Relaxed structures from a DFT study of an adlayer of atomic P on Si-terminated IrSi(011) (axes b < a < c)

They can include metastable forms and reference structures, such as a clean host or a free molecule. Learned potentials proposed many of the starting structures, and made any amorphous part.

A slab (Ir48P8Si48), relaxed in rev-vdW-DF2 with the first 48 atoms held:
104
Lattice="13.176 0 0 -5.5698 11.9409 0 0 0 22.5" pbc="T T F"
Si 6.923 2.416 6
Si -0.296 2.818 6
Si 2.237 5.401 6
Si 8.194 5.803 6
Si -2.449 8.386 6
Si 3.507 8.788 6
Si 6.04 11.371 6
Si -1.179 11.774 6
Ir 0.398 0.6 6.788
Ir 4.62 2.107 6.788
Ir 8.888 3.585 6.788
Ir -0.066 5.092 6.788
Ir 4.201 6.571 6.788
Ir 8.423 8.078 6.788
Ir -0.485 9.556 6.788
Ir 3.737 11.063 6.788
Ir 6.696 0.194 7.05
Ir 10.963 1.672 7.05
Ir 2.009 3.179 7.05
Ir 6.277 4.657 7.05
Ir -2.677 6.164 7.05
Ir 1.59 7.643 7.05
Ir 5.812 9.15 7.05
Ir -3.096 10.628 7.05
Si 2.703 0.961 7.837
Si 8.66 1.364 7.837
Si 11.193 3.947 7.837
Si 3.973 4.349 7.837
Si 6.506 6.932 7.837
Si -0.713 7.334 7.837
Si 1.82 9.917 7.837
Si 7.777 10.319 7.837
Si 12.434 0.724 8.916
Si 5.215 1.126 8.916
Si 7.747 3.709 8.916
Si 0.528 4.111 8.916
Si 3.061 6.694 8.916
Si 9.018 7.096 8.916
Si -1.625 9.68 8.916
Si 4.331 10.082 8.916
Ir 10.131 0.415 9.704
Ir 1.222 1.894 9.704
Ir 5.444 3.401 9.704
Ir 9.712 4.879 9.704
Ir 0.758 6.386 9.704
Ir 5.025 7.864 9.704
Ir -3.929 9.371 9.704
Ir 0.339 10.849 9.704
Ir 7.534 1.516 9.938
Ir -1.383 2.98 9.92
Ir 2.852 4.512 10.019
Ir 7.134 6.001 9.966
Ir 2.428 8.955 9.973
Ir 6.657 10.487 10.01
Ir -2.259 11.938 9.95
Ir -1.838 7.476 10.056
Si 3.492 2.289 10.72
Si 4.872 5.625 10.731
Si 7.308 8.279 10.722
Si 0.18 8.627 10.689
Si -4.533 11.638 10.732
Si 9.516 2.651 10.753
Si -1.173 5.226 10.801
Si 2.618 11.241 10.752
Si 0.108 2.119 11.828
Si 3.881 8.074 11.781
Si -0.754 11.02 11.836
Si 6.098 2.485 11.878
Si 8.596 5.094 11.868
Si 1.339 5.513 11.874
Si -3.357 8.416 11.856
Si 5.17 11.435 11.873
Ir 6.825 0.249 12.572
Ir 10.972 1.824 12.596
Ir 6.233 4.779 12.643
Ir -3.046 10.728 12.604
Ir 4.135 1.301 12.743
Ir -1.052 8.711 12.683
Ir 5.853 9.21 12.695
Ir 8.342 2.837 12.801
Ir 2.023 3.286 12.771
Ir 3.582 5.776 12.791
Ir 7.884 7.224 12.845
Ir 1.657 7.796 12.847
Ir 7.392 11.751 12.764
Ir -2.648 6.302 12.961
Ir 3.277 10.264 13.008
Ir -0.57 4.383 13.09
Si 5.575 6.948 13.441
Si 9.052 0.642 13.469
Si 1.885 0.968 13.529
Si 4.39 3.548 13.472
Si 10.283 3.972 13.471
Si -0.297 6.65 13.628
Si 8.142 9.594 13.632
Si 0.889 10.053 13.619
P 3.091 7.209 14.64
P 0.628 3.132 14.686
P 4.496 9.07 14.69
P 9.2 6.971 14.768
P 0.185 0.918 14.938
P -2.431 10.366 14.861
P -0.605 9.142 15.093
P -4.061 9.095 15.664

A slab (Ir48P8Si48), relaxed in rev-vdW-DF2 with the first 48 atoms held:
104
Lattice="13.176 0 0 -5.5698 11.9409 0 0 0 22.5" pbc="T T F"
Si 6.923 2.416 6
Si -0.296 2.818 6
Si 2.237 5.401 6
Si 8.194 5.803 6
Si -2.449 8.386 6
Si 3.507 8.788 6
Si 6.04 11.371 6
Si -1.179 11.774 6
Ir 0.398 0.6 6.788
Ir 4.62 2.107 6.788
Ir 8.888 3.585 6.788
Ir -0.066 5.092 6.788
Ir 4.201 6.571 6.788
Ir 8.423 8.078 6.788
Ir -0.485 9.556 6.788
Ir 3.737 11.063 6.788
Ir 6.696 0.194 7.05
Ir 10.963 1.672 7.05
Ir 2.009 3.179 7.05
Ir 6.277 4.657 7.05
Ir -2.677 6.164 7.05
Ir 1.59 7.643 7.05
Ir 5.812 9.15 7.05
Ir -3.096 10.628 7.05
Si 2.703 0.961 7.837
Si 8.66 1.364 7.837
Si 11.193 3.947 7.837
Si 3.973 4.349 7.837
Si 6.506 6.932 7.837
Si -0.713 7.334 7.837
Si 1.82 9.917 7.837
Si 7.777 10.319 7.837
Si 12.434 0.724 8.916
Si 5.215 1.126 8.916
Si 7.747 3.709 8.916
Si 0.528 4.111 8.916
Si 3.061 6.694 8.916
Si 9.018 7.096 8.916
Si -1.625 9.68 8.916
Si 4.331 10.082 8.916
Ir 10.131 0.415 9.704
Ir 1.222 1.894 9.704
Ir 5.444 3.401 9.704
Ir 9.712 4.879 9.704
Ir 0.758 6.386 9.704
Ir 5.025 7.864 9.704
Ir -3.929 9.371 9.704
Ir 0.339 10.849 9.704
Ir 3.305 0 9.937
Ir 7.114 5.984 9.934
Ir -1.834 7.489 9.92
Ir 6.652 10.462 9.935
Ir 7.534 1.519 9.961
Ir -1.36 3.004 10.006
Ir 2.839 4.475 9.968
Ir 2.442 8.988 10.022
Si 9.536 2.652 10.739
Si -1.176 5.305 10.733
Si 3.51 2.276 10.755
Si 4.798 5.647 10.788
Si 7.297 8.267 10.794
Si 0.14 8.617 10.774
Si 2.625 11.278 10.765
Si -4.569 11.614 10.797
Si -3.226 8.457 11.819
Si -0.682 11.061 11.797
Si 5.213 11.468 11.838
Si 0.194 2.072 11.868
Si 6.14 2.56 11.863
Si 8.625 5.134 11.881
Si 1.448 5.497 11.865
Si 3.979 8.106 11.878
Ir 6.777 0.354 12.634
Ir 6.308 4.896 12.595
Ir -2.494 6.226 12.592
Ir -2.921 10.828 12.583
Ir 1.65 7.766 12.728
Ir 5.99 9.307 12.676
Ir 11.065 1.731 12.762
Ir 8.413 2.865 12.778
Ir -0.531 4.179 12.805
Ir 8.05 7.347 12.825
Ir 3.258 10.217 12.803
Ir 4.203 1.436 12.864
Ir 2.132 3.347 12.903
Ir -0.999 8.771 12.936
Ir 3.749 5.933 13.112
Ir 7.617 11.777 13.091
Si 4.47 3.682 13.487
Si 10.327 4.052 13.469
Si 5.765 7.087 13.466
Si 9.004 0.682 13.596
Si 1.914 1.069 13.654
Si -0.304 6.551 13.652
Si 8.352 9.56 13.677
Si 0.928 10.03 13.652
P -2.562 9.503 14.599
P 11.55 0.412 14.666
P 0.706 3.854 14.75
P 2.421 6.939 14.784
P 4.166 11.006 14.94
P -2.012 11.683 14.865
P 0.311 11.889 14.889
P 0.612 5.925 15.64

A slab (Ir48P8Si48), relaxed in rev-vdW-DF2 with the first 48 atoms held:
104
Lattice="13.176 0 0 -5.5698 11.9409 0 0 0 22.5" pbc="T T F"
Si 6.923 2.416 6
Si -0.296 2.818 6
Si 2.237 5.401 6
Si 8.194 5.803 6
Si -2.449 8.386 6
Si 3.507 8.788 6
Si 6.04 11.371 6
Si -1.179 11.774 6
Ir 0.398 0.6 6.788
Ir 4.62 2.107 6.788
Ir 8.888 3.585 6.788
Ir -0.066 5.092 6.788
Ir 4.201 6.571 6.788
Ir 8.423 8.078 6.788
Ir -0.485 9.556 6.788
Ir 3.737 11.063 6.788
Ir 6.696 0.194 7.05
Ir 10.963 1.672 7.05
Ir 2.009 3.179 7.05
Ir 6.277 4.657 7.05
Ir -2.677 6.164 7.05
Ir 1.59 7.643 7.05
Ir 5.812 9.15 7.05
Ir -3.096 10.628 7.05
Si 2.703 0.961 7.837
Si 8.66 1.364 7.837
Si 11.193 3.947 7.837
Si 3.973 4.349 7.837
Si 6.506 6.932 7.837
Si -0.713 7.334 7.837
Si 1.82 9.917 7.837
Si 7.777 10.319 7.837
Si 12.434 0.724 8.916
Si 5.215 1.126 8.916
Si 7.747 3.709 8.916
Si 0.528 4.111 8.916
Si 3.061 6.694 8.916
Si 9.018 7.096 8.916
Si -1.625 9.68 8.916
Si 4.331 10.082 8.916
Ir 10.131 0.415 9.704
Ir 1.222 1.894 9.704
Ir 5.444 3.401 9.704
Ir 9.712 4.879 9.704
Ir 0.758 6.386 9.704
Ir 5.025 7.864 9.704
Ir -3.929 9.371 9.704
Ir 0.339 10.849 9.704
Ir 7.524 1.506 9.933
Ir -1.372 2.988 9.917
Ir -1.848 7.454 9.916
Ir 2.851 4.502 10.025
Ir 7.138 5.994 9.957
Ir 2.398 8.959 9.989
Ir 6.658 10.476 9.97
Ir -2.26 11.925 9.955
Si 9.502 2.663 10.707
Si 4.869 5.624 10.704
Si 7.348 8.263 10.726
Si 2.605 11.25 10.749
Si -4.518 11.614 10.715
Si 3.503 2.271 10.75
Si -1.173 5.236 10.796
Si 0.076 8.63 10.79
Si 0.19 2.129 11.83
Si 3.843 8.028 11.764
Si -3.263 8.455 11.83
Si 5.142 11.414 11.835
Si 6.111 2.431 11.899
Si 8.6 5.026 11.878
Si 1.365 5.504 11.87
Si -0.771 11.102 11.884
Ir 11.082 1.786 12.522
Ir 6.879 0.243 12.622
Ir 6.255 4.763 12.571
Ir -2.541 6.233 12.582
Ir 5.875 9.168 12.554
Ir -3.066 10.737 12.711
Ir 4.105 1.328 12.811
Ir 8.404 2.765 12.78
Ir 2.055 3.313 12.828
Ir 3.613 5.796 12.792
Ir 7.989 7.195 12.786
Ir 7.404 11.697 12.764
Ir 1.638 7.775 12.899
Ir 3.297 10.184 12.886
Ir -0.535 4.364 13.104
Ir -0.986 8.846 13.068
Si 10.315 3.971 13.449
Si 5.654 6.943 13.401
Si 4.428 3.561 13.469
Si -0.341 6.631 13.539
Si 0.958 10.074 13.524
Si 1.784 0.984 13.648
Si 8.067 9.596 13.575
Si 9.116 0.606 13.707
P 11.854 0.904 14.566
P 3.152 7.224 14.647
P 4.596 9.074 14.632
P -2.598 9.452 14.678
P 0.855 3.555 14.825
P 8.824 8.056 14.95
P 0.604 1.47 15.593
P 10.175 0.367 15.72

A slab (Ir48P12Si48), relaxed in rev-vdW-DF2 with the first 48 atoms held:
108
Lattice="13.176 0 0 -5.5698 11.9409 0 0 0 22.5" pbc="T T F"
Si 6.923 2.416 6
Si -0.296 2.818 6
Si 2.237 5.401 6
Si 8.194 5.803 6
Si -2.449 8.386 6
Si 3.507 8.788 6
Si 6.04 11.371 6
Si -1.179 11.774 6
Ir 0.398 0.6 6.788
Ir 4.62 2.107 6.788
Ir 8.888 3.585 6.788
Ir -0.066 5.092 6.788
Ir 4.201 6.571 6.788
Ir 8.423 8.078 6.788
Ir -0.485 9.556 6.788
Ir 3.737 11.063 6.788
Ir 6.696 0.194 7.05
Ir 10.963 1.672 7.05
Ir 2.009 3.179 7.05
Ir 6.277 4.657 7.05
Ir -2.677 6.164 7.05
Ir 1.59 7.643 7.05
Ir 5.812 9.15 7.05
Ir -3.096 10.628 7.05
Si 2.703 0.961 7.837
Si 8.66 1.364 7.837
Si 11.193 3.947 7.837
Si 3.973 4.349 7.837
Si 6.506 6.932 7.837
Si -0.713 7.334 7.837
Si 1.82 9.917 7.837
Si 7.777 10.319 7.837
Si 12.434 0.724 8.916
Si 5.215 1.126 8.916
Si 7.747 3.709 8.916
Si 0.528 4.111 8.916
Si 3.061 6.694 8.916
Si 9.018 7.096 8.916
Si -1.625 9.68 8.916
Si 4.331 10.082 8.916
Ir 10.131 0.415 9.704
Ir 1.222 1.894 9.704
Ir 5.444 3.401 9.704
Ir 9.712 4.879 9.704
Ir 0.758 6.386 9.704
Ir 5.025 7.864 9.704
Ir -3.929 9.371 9.704
Ir 0.339 10.849 9.704
Ir 7.514 1.509 9.921
Ir 11.784 2.968 9.964
Ir 2.844 4.496 10.013
Ir 7.131 5.982 9.956
Ir -1.833 7.495 9.986
Ir 2.452 8.97 10.019
Ir 6.661 10.487 9.998
Ir -2.257 11.926 9.958
Si 3.508 2.273 10.737
Si 4.876 5.61 10.719
Si 7.312 8.261 10.697
Si 0.176 8.634 10.671
Si 2.578 11.293 10.729
Si -4.503 11.62 10.709
Si 9.498 2.635 10.759
Si -1.175 5.231 10.773
Si 0.105 2.094 11.835
Si 3.917 7.948 11.827
Si -3.392 8.453 11.82
Si 5.124 11.444 11.823
Si 6.109 2.408 11.916
Si 8.561 4.951 11.865
Si 1.312 5.442 11.86
Si -0.775 11.034 11.882
Ir 6.22 4.729 12.588
Ir -2.667 6.246 12.559
Ir 5.868 9.185 12.636
Ir 6.814 0.192 12.651
Ir 1.616 7.722 12.748
Ir -1.087 8.701 12.653
Ir -3.076 10.732 12.731
Ir 7.377 11.618 12.735
Ir 4.086 1.29 12.78
Ir 11.05 1.785 12.752
Ir 8.381 2.739 12.806
Ir 1.999 3.254 12.784
Ir 3.559 5.697 12.774
Ir 7.849 7.141 12.774
Ir 3.225 10.117 12.752
Ir -0.618 4.336 13.056
Si 4.402 3.515 13.466
Si 1.737 0.965 13.613
Si -0.388 6.617 13.575
Si 5.579 6.906 13.634
Si 8.141 9.459 13.609
Si 0.927 9.951 13.599
Si 9.069 0.517 13.655
Si 10.233 4.017 13.757
P 11.994 0.706 14.581
P 9.362 6.629 14.565
P 4.634 9.674 14.552
P 2.679 6.752 14.673
P 0.804 3.561 14.779
P -2.386 9.932 14.85
P -0.493 8.783 15.057
P 0.662 1.445 15.621
P 4.571 7.697 15.585
P 9.122 8.679 15.592
P 4.639 11.706 15.594
P 9.481 4.885 15.749

A slab (Ir48P12Si48), relaxed in rev-vdW-DF2 with the first 48 atoms held:
108
Lattice="13.176 0 0 -5.5698 11.9409 0 0 0 22.5" pbc="T T F"
Si 6.923 2.416 6
Si -0.296 2.818 6
Si 2.237 5.401 6
Si 8.194 5.803 6
Si -2.449 8.386 6
Si 3.507 8.788 6
Si 6.04 11.371 6
Si -1.179 11.774 6
Ir 0.398 0.6 6.788
Ir 4.62 2.107 6.788
Ir 8.888 3.585 6.788
Ir -0.066 5.092 6.788
Ir 4.201 6.571 6.788
Ir 8.423 8.078 6.788
Ir -0.485 9.556 6.788
Ir 3.737 11.063 6.788
Ir 6.696 0.194 7.05
Ir 10.963 1.672 7.05
Ir 2.009 3.179 7.05
Ir 6.277 4.657 7.05
Ir -2.677 6.164 7.05
Ir 1.59 7.643 7.05
Ir 5.812 9.15 7.05
Ir -3.096 10.628 7.05
Si 2.703 0.961 7.837
Si 8.66 1.364 7.837
Si 11.193 3.947 7.837
Si 3.973 4.349 7.837
Si 6.506 6.932 7.837
Si -0.713 7.334 7.837
Si 1.82 9.917 7.837
Si 7.777 10.319 7.837
Si 12.434 0.724 8.916
Si 5.215 1.126 8.916
Si 7.747 3.709 8.916
Si 0.528 4.111 8.916
Si 3.061 6.694 8.916
Si 9.018 7.096 8.916
Si -1.625 9.68 8.916
Si 4.331 10.082 8.916
Ir 10.131 0.415 9.704
Ir 1.222 1.894 9.704
Ir 5.444 3.401 9.704
Ir 9.712 4.879 9.704
Ir 0.758 6.386 9.704
Ir 5.025 7.864 9.704
Ir -3.929 9.371 9.704
Ir 0.339 10.849 9.704
Ir -1.383 2.976 9.941
Ir 7.117 5.971 9.939
Ir 7.54 1.547 9.964
Ir 2.856 4.51 10.022
Ir -1.84 7.485 10.024
Ir 2.443 8.969 10.038
Ir 6.658 10.471 9.996
Ir -2.253 11.935 9.955
Si 3.5 2.285 10.729
Si 7.324 8.231 10.738
Si 0.161 8.636 10.709
Si 2.566 11.296 10.719
Si -4.51 11.625 10.675
Si 9.51 2.682 10.753
Si -1.188 5.237 10.789
Si 4.888 5.604 10.772
Si 0.124 2.109 11.815
Si 8.559 5.015 11.84
Si 3.905 7.96 11.836
Si 5.099 11.401 11.798
Si 6.05 2.467 11.887
Si 1.355 5.49 11.854
Si -3.398 8.42 11.871
Si -0.777 11.039 11.868
Ir 6.792 0.224 12.612
Ir 11.022 1.792 12.611
Ir 5.862 9.198 12.643
Ir -3.071 10.754 12.643
Ir 6.241 4.785 12.692
Ir -2.685 6.2 12.702
Ir -1.109 8.704 12.71
Ir 7.353 11.628 12.679
Ir 4.086 1.318 12.774
Ir 8.268 2.753 12.821
Ir 2.011 3.276 12.782
Ir 3.568 5.739 12.838
Ir 3.208 10.139 12.758
Ir 7.871 7.228 12.932
Ir 1.606 7.761 12.852
Ir -0.563 4.35 13.054
Si 4.382 3.539 13.482
Si -0.372 6.609 13.506
Si 9.034 0.544 13.625
Si 1.722 0.974 13.577
Si 0.887 10.033 13.626
Si 10.371 3.899 13.655
Si 5.57 6.972 13.696
Si 8.126 9.555 13.68
P 11.959 0.742 14.506
P 9.09 6.144 14.637
P 4.626 9.726 14.556
P 2.684 6.796 14.741
P 0.838 3.554 14.796
P -2.562 10.124 14.799
P 8.59 3.924 14.959
P -0.618 9.127 15.124
P 0.633 1.431 15.579
P 4.563 7.782 15.638
P 4.624 11.777 15.562
P -4.198 9.276 15.781

A slab (Ir48P12Si48), relaxed in rev-vdW-DF2 with the first 48 atoms held:
108
Lattice="13.176 0 0 -5.5698 11.9409 0 0 0 22.5" pbc="T T F"
Si 6.923 2.416 6
Si -0.296 2.818 6
Si 2.237 5.401 6
Si 8.194 5.803 6
Si -2.449 8.386 6
Si 3.507 8.788 6
Si 6.04 11.371 6
Si -1.179 11.774 6
Ir 0.398 0.6 6.788
Ir 4.62 2.107 6.788
Ir 8.888 3.585 6.788
Ir -0.066 5.092 6.788
Ir 4.201 6.571 6.788
Ir 8.423 8.078 6.788
Ir -0.485 9.556 6.788
Ir 3.737 11.063 6.788
Ir 6.696 0.194 7.05
Ir 10.963 1.672 7.05
Ir 2.009 3.179 7.05
Ir 6.277 4.657 7.05
Ir -2.677 6.164 7.05
Ir 1.59 7.643 7.05
Ir 5.812 9.15 7.05
Ir -3.096 10.628 7.05
Si 2.703 0.961 7.837
Si 8.66 1.364 7.837
Si 11.193 3.947 7.837
Si 3.973 4.349 7.837
Si 6.506 6.932 7.837
Si -0.713 7.334 7.837
Si 1.82 9.917 7.837
Si 7.777 10.319 7.837
Si 12.434 0.724 8.916
Si 5.215 1.126 8.916
Si 7.747 3.709 8.916
Si 0.528 4.111 8.916
Si 3.061 6.694 8.916
Si 9.018 7.096 8.916
Si -1.625 9.68 8.916
Si 4.331 10.082 8.916
Ir 10.131 0.415 9.704
Ir 1.222 1.894 9.704
Ir 5.444 3.401 9.704
Ir 9.712 4.879 9.704
Ir 0.758 6.386 9.704
Ir 5.025 7.864 9.704
Ir -3.929 9.371 9.704
Ir 0.339 10.849 9.704
Ir 3.329 0.01 9.946
Ir 7.523 1.513 9.972
Ir -1.365 3.008 9.993
Ir 2.84 4.471 9.957
Ir 7.123 5.996 9.971
Ir -1.839 7.488 10.008
Ir 2.437 8.972 10.026
Ir 6.652 10.471 10.024
Si 9.509 2.659 10.711
Si -1.189 5.309 10.701
Si 7.312 8.266 10.733
Si -4.509 11.621 10.674
Si 3.547 2.256 10.805
Si 4.809 5.615 10.773
Si 0.159 8.628 10.776
Si 2.583 11.284 10.759
Si 0.174 2.042 11.8
Si 1.405 5.512 11.833
Si -3.277 8.409 11.837
Si 5.158 11.384 11.826
Si 6.088 2.438 11.908
Si 8.621 5.064 11.857
Si 3.944 8.028 11.857
Si -0.683 11.072 11.861
Ir -3.041 10.695 12.529
Ir 11.07 1.727 12.615
Ir 6.26 4.753 12.577
Ir 6.827 0.314 12.74
Ir 2.096 3.323 12.684
Ir -0.595 4.191 12.733
Ir 8.417 2.797 12.771
Ir 7.953 7.199 12.824
Ir 1.658 7.713 12.799
Ir 3.24 10.15 12.791
Ir 7.469 11.653 12.783
Ir -2.57 6.287 12.919
Ir -0.975 8.775 12.932
Ir 5.906 9.221 12.88
Ir 4.083 1.274 13.072
Ir 3.703 5.815 13.075
Si 10.309 3.96 13.421
Si 4.42 3.564 13.512
Si 5.695 6.936 13.462
Si 9.118 0.591 13.629
Si 1.746 1.033 13.636
Si -0.28 6.509 13.716
Si 8.231 9.54 13.66
Si 0.983 9.937 13.669
P 11.992 0.824 14.548
P 0.753 3.731 14.584
P -2.158 9.975 14.565
P 4.53 9.836 14.732
P 2.458 6.785 14.815
P 9.28 6.937 14.764
P 0.834 11.638 15.114
P 4.237 0.058 15.226
P 10.2 0.024 15.607
P 0.646 1.719 15.599
P -3.898 9.08 15.639
P 0.65 5.688 15.671

A slab (Ir48P16Si48), relaxed in rev-vdW-DF2 with the first 48 atoms held:
112
Lattice="13.176 0 0 -5.5698 11.9409 0 0 0 22.5" pbc="T T F"
Si 6.923 2.416 6
Si -0.296 2.818 6
Si 2.237 5.401 6
Si 8.194 5.803 6
Si -2.449 8.386 6
Si 3.507 8.788 6
Si 6.04 11.371 6
Si -1.179 11.774 6
Ir 0.398 0.6 6.788
Ir 4.62 2.107 6.788
Ir 8.888 3.585 6.788
Ir -0.066 5.092 6.788
Ir 4.201 6.571 6.788
Ir 8.423 8.078 6.788
Ir -0.485 9.556 6.788
Ir 3.737 11.063 6.788
Ir 6.696 0.194 7.05
Ir 10.963 1.672 7.05
Ir 2.009 3.179 7.05
Ir 6.277 4.657 7.05
Ir -2.677 6.164 7.05
Ir 1.59 7.643 7.05
Ir 5.812 9.15 7.05
Ir -3.096 10.628 7.05
Si 2.703 0.961 7.837
Si 8.66 1.364 7.837
Si 11.193 3.947 7.837
Si 3.973 4.349 7.837
Si 6.506 6.932 7.837
Si -0.713 7.334 7.837
Si 1.82 9.917 7.837
Si 7.777 10.319 7.837
Si 12.434 0.724 8.916
Si 5.215 1.126 8.916
Si 7.747 3.709 8.916
Si 0.528 4.111 8.916
Si 3.061 6.694 8.916
Si 9.018 7.096 8.916
Si -1.625 9.68 8.916
Si 4.331 10.082 8.916
Ir 10.131 0.415 9.704
Ir 1.222 1.894 9.704
Ir 5.444 3.401 9.704
Ir 9.712 4.879 9.704
Ir 0.758 6.386 9.704
Ir 5.025 7.864 9.704
Ir -3.929 9.371 9.704
Ir 0.339 10.849 9.704
Ir 3.331 0.017 10.03
Ir 7.539 1.533 10.03
Ir -1.356 3.002 10.03
Ir 2.853 4.518 10.029
Ir 7.134 5.988 10.03
Ir -1.834 7.503 10.03
Ir 2.447 8.973 10.03
Ir 6.656 10.489 10.029
Si 3.496 2.316 10.736
Si 9.552 2.655 10.736
Si -1.19 5.301 10.736
Si 4.866 5.64 10.736
Si 7.299 8.287 10.736
Si 0.179 8.625 10.736
Si 2.613 11.272 10.736
Si -4.507 11.61 10.736
Si 0.148 2.034 11.837
Si 6.026 2.487 11.837
Si 8.638 5.02 11.837
Si 1.34 5.472 11.837
Si 3.951 8.005 11.837
Si -3.347 8.458 11.837
Si -0.735 10.99 11.837
Si 5.143 11.442 11.837
Ir 6.737 0.295 12.739
Ir 11.037 1.751 12.738
Ir 2.05 3.28 12.738
Ir 6.351 4.737 12.738
Ir -2.635 6.266 12.739
Ir 1.664 7.722 12.739
Ir 5.854 9.25 12.738
Ir -3.022 10.707 12.738
Ir 4.048 1.224 12.824
Ir 8.331 2.693 12.825
Ir -0.639 4.209 12.824
Ir 3.643 5.678 12.824
Ir 7.851 7.194 12.824
Ir -1.042 8.664 12.825
Ir 3.164 10.179 12.824
Ir 7.447 11.648 12.824
Si 9.097 0.523 13.672
Si 1.757 1.002 13.672
Si 4.411 3.508 13.672
Si 10.246 3.989 13.673
Si -0.275 6.493 13.672
Si 5.559 6.973 13.672
Si 8.214 9.478 13.672
Si 0.873 9.958 13.673
P 5.448 0.742 14.633
P 11.987 0.772 14.632
P 0.761 3.727 14.632
P 7.301 3.758 14.633
P 2.614 6.743 14.633
P 9.252 6.712 14.633
P -2.072 9.729 14.633
P 4.565 9.697 14.632
P 0.682 1.691 15.664
P 5.487 2.825 15.663
P 9.173 4.676 15.662
P 0.801 5.809 15.662
P 4.485 7.661 15.664
P -3.884 8.795 15.663
P -0.201 10.647 15.664
P 4.605 11.78 15.662

A slab (Ir48P16Si48), relaxed in rev-vdW-DF2 with the first 48 atoms held:
112
Lattice="13.176 0 0 -5.5698 11.9409 0 0 0 22.5" pbc="T T F"
Si 6.923 2.416 6
Si -0.296 2.818 6
Si 2.237 5.401 6
Si 8.194 5.803 6
Si -2.449 8.386 6
Si 3.507 8.788 6
Si 6.04 11.371 6
Si -1.179 11.774 6
Ir 0.398 0.6 6.788
Ir 4.62 2.107 6.788
Ir 8.888 3.585 6.788
Ir -0.066 5.092 6.788
Ir 4.201 6.571 6.788
Ir 8.423 8.078 6.788
Ir -0.485 9.556 6.788
Ir 3.737 11.063 6.788
Ir 6.696 0.194 7.05
Ir 10.963 1.672 7.05
Ir 2.009 3.179 7.05
Ir 6.277 4.657 7.05
Ir -2.677 6.164 7.05
Ir 1.59 7.643 7.05
Ir 5.812 9.15 7.05
Ir -3.096 10.628 7.05
Si 2.703 0.961 7.837
Si 8.66 1.364 7.837
Si 11.193 3.947 7.837
Si 3.973 4.349 7.837
Si 6.506 6.932 7.837
Si -0.713 7.334 7.837
Si 1.82 9.917 7.837
Si 7.777 10.319 7.837
Si 12.434 0.724 8.916
Si 5.215 1.126 8.916
Si 7.747 3.709 8.916
Si 0.528 4.111 8.916
Si 3.061 6.694 8.916
Si 9.018 7.096 8.916
Si -1.625 9.68 8.916
Si 4.331 10.082 8.916
Ir 10.131 0.415 9.704
Ir 1.222 1.894 9.704
Ir 5.444 3.401 9.704
Ir 9.712 4.879 9.704
Ir 0.758 6.386 9.704
Ir 5.025 7.864 9.704
Ir -3.929 9.371 9.704
Ir 0.339 10.849 9.704
Ir 3.337 0.017 10.04
Ir 7.545 1.538 9.993
Ir -1.361 2.998 10.015
Ir 2.85 4.517 10.027
Ir 7.136 5.983 10.012
Ir -1.846 7.478 9.976
Ir 2.427 8.958 10.025
Ir 6.656 10.489 10.011
Si 3.509 2.309 10.737
Si 9.544 2.655 10.723
Si -1.2 5.298 10.74
Si 4.874 5.629 10.704
Si 7.32 8.286 10.702
Si 2.604 11.274 10.706
Si -4.493 11.599 10.721
Si 0.115 8.617 10.796
Si 0.131 2.027 11.828
Si 8.658 4.997 11.832
Si 1.305 5.462 11.836
Si 3.933 7.966 11.816
Si -3.292 8.452 11.847
Si 5.142 11.423 11.821
Si 6.019 2.443 11.853
Si -0.755 10.968 11.896
Ir 6.809 0.232 12.593
Ir 11.031 1.741 12.722
Ir 2.048 3.263 12.708
Ir 6.335 4.706 12.705
Ir 7.849 7.117 12.743
Ir 1.637 7.707 12.728
Ir 5.877 9.205 12.676
Ir 4.084 1.194 12.814
Ir 8.336 2.691 12.821
Ir -0.643 4.206 12.838
Ir 3.613 5.668 12.763
Ir -2.603 6.287 12.757
Ir 3.201 10.123 12.75
Ir -3.061 10.672 12.78
Ir 7.422 11.634 12.776
Ir -0.992 8.755 13.033
Si 1.748 0.979 13.63
Si 4.376 3.529 13.643
Si 5.567 6.935 13.622
Si 8.158 9.436 13.637
Si 9.093 0.502 13.65
Si 10.247 3.982 13.678
Si -0.282 6.499 13.721
Si 0.95 9.96 13.673
P 12.003 0.753 14.605
P 0.774 3.696 14.62
P 7.278 3.739 14.611
P 2.629 6.714 14.606
P 9.185 6.701 14.593
P 4.582 9.666 14.575
P -2.262 9.741 14.793
P 1.168 11.766 15.047
P 4.842 0.966 15.071
P 0.703 1.655 15.637
P 9.109 4.692 15.633
P 4.508 7.627 15.612
P 9.063 8.692 15.636
P 4.609 11.741 15.618
P 5.374 3.053 15.706
P 0.85 5.765 15.668
